Relaxed crystal structures

Te2O3F2 (P-1), relaxed in r2SCAN+D4:
{"group": "P-1", "cell": {"a": 5.117, "b": 6.247, "c": 6.855, "alpha": 98.38, "beta": 110.42, "gamma": 92.66}, "sites": [["Te", "2i", 0.1156, 0.4031, 0.2133], ["Te", "2i", 0.3651, 0.025, 0.7565], ["O", "2i", 0.0154, 0.87, 0.7068], ["O", "2i", 0.1393, 0.6829, 0.0664], ["O", "2i", 0.3872, 0.1498, 0.069], ["F", "2i", 0.1733, 0.4585, 0.7084], ["F", "2i", 0.393, 0.8014, 0.525]]}

CdMoTeO6 (P-421m), relaxed in r2SCAN+D4:
{"group": "P-42_1m", "cell": {"a": 5.275, "c": 9.053}, "sites": [["Cd", "2a", 0, 0, 0], ["Te", "2c", 0, 0.5, 0.2593], ["Mo", "2c", 0, 0.5, 0.6842], ["O", "4e", 0.1924, 0.6924, 0.1238], ["O", "4e", 0.2172, 0.7172, 0.7862], ["O", "4e", 0.6819, 0.1819, 0.4309]]}

PoTe2O6 (P21/c), relaxed in r2SCAN+D4:
{"group": "P2_1/a", "cell": {"a": 5.429, "b": 5.15, "c": 9.579, "beta": 112.35}, "sites": [["Po", "2a", 0, 0, 0], ["Te", "4e", 0.1207, 0.4998, 0.3108], ["O", "4e", 0.334, 0.7036, 0.1774], ["O", "4e", 0.9353, 0.3509, 0.1142], ["O", "4e", 0.3403, 0.1678, 0.3646]]}

BiTe2O5F (P21), relaxed in r2SCAN+D4:
{"group": "P2_1", "cell": {"a": 6.549, "b": 4.933, "c": 10.081, "beta": 120.94}, "sites": [["Bi", "2a", 0.7253, 0.02, -0.0168], ["Te", "2a", 0.8925, 0.5169, 0.3254], ["Te", "2a", 0.3183, 0.984, 0.3091], ["O", "2a", 0.0651, 0.7224, 0.228], ["O", "2a", 0.6705, 0.4124, 0.1158], ["O", "2a", 0.095, 0.2218, 0.3782], ["O", "2a", 0.4604, 0.7686, 0.216], ["O", "2a", 0.1574, 0.1905, 0.1246], ["F", "2a", 0.6905, 0.2672, 0.3868]]}

Sb(TeO3)F (P21), relaxed in r2SCAN+D4:
{"group": "P2_1", "cell": {"a": 4.98, "b": 4.895, "c": 7.66, "beta": 82.94}, "sites": [["Sb", "2a", 0.2888, 0.527, 0.1649], ["Te", "2a", 0.7639, 0.9662, 0.3677], ["F", "2a", 0.1489, 0.8113, 0.0026], ["O", "2a", 0.9859, 0.6391, 0.3476], ["O", "2a", 0.5184, 0.8477, 0.215], ["O", "2a", 0.5843, 0.8429, 0.5818]]}

Bi(TeO3)F (P21), relaxed in r2SCAN+D4:
{"group": "P2_1", "cell": {"a": 4.926, "b": 4.904, "c": 7.605, "beta": 85.43}, "sites": [["Bi", "2a", 0.2861, 0.52, 0.1524], ["Te", "2a", 0.7656, 0.9871, 0.372], ["F", "2a", 0.1497, 0.8444, 0.9681], ["O", "2a", 0.982, 0.6604, 0.3462], ["O", "2a", 0.524, 0.8836, 0.2011], ["O", "2a", 0.5823, 0.8486, 0.5791]]}

Bi(TeO3)F (P21), relaxed in r2SCAN+D4:
{"group": "P2_1", "cell": {"a": 5.138, "b": 4.894, "c": 7.457, "beta": 80.64}, "sites": [["Te", "2a", 0.3127, 0.527, 0.1815], ["Bi", "2a", 0.7813, 0.0286, 0.3526], ["F", "2a", 0.156, 0.7733, 0.9888], ["O", "2a", 0.0101, 0.6178, 0.3511], ["O", "2a", 0.5022, 0.8488, 0.2026], ["O", "2a", 0.5597, 0.8619, 0.5992]]}

Bi(TeO3)F (P21), relaxed in r2SCAN+rVV10:
{"group": "P2_1", "cell": {"a": 5.105, "b": 4.881, "c": 7.435, "beta": 80.39}, "sites": [["Te", "2a", 0.3144, 0.527, 0.1809], ["Bi", "2a", 0.7843, 0.0308, 0.3517], ["F", "2a", 0.1542, 0.7756, 0.9879], ["O", "2a", 0.007, 0.6139, 0.3511], ["O", "2a", 0.4985, 0.8537, 0.2038], ["O", "2a", 0.5576, 0.864, 0.5995]]}

Bi(TeO3)F (P21/c), relaxed in r2SCAN+D4:
{"group": "P2_1/c", "cell": {"a": 5.162, "b": 11.599, "c": 6.148, "beta": 82.01}, "sites": [["Bi", "4e", 0.2659, 0.6325, -0.014], ["Te", "4e", 0.2553, 0.109, 0.0756], ["O", "4e", 0.0244, 0.2156, 0.2373], ["O", "4e", 0.5239, 0.2014, 0.9294], ["O", "4e", 0.4452, 0.058, 0.3012], ["F", "4e", 0.064, 0.0238, 0.6867]]}

Bi(TeO3)F (P21/c), relaxed in r2SCAN+D4:
{"group": "P2_1/c", "cell": {"a": 5.402, "b": 4.589, "c": 14.932, "beta": 87.98}, "sites": [["Bi", "4e", 0.2544, 0.8144, 0.0741], ["Te", "4e", 0.7613, 0.2689, 0.1874], ["F", "4e", 0.1161, 0.2456, 1.0216], ["O", "4e", 0.9942, -0.0501, 0.179], ["O", "4e", 0.5569, 0.1232, 0.0957], ["O", "4e", 0.6114, 0.1071, 0.2911]]}
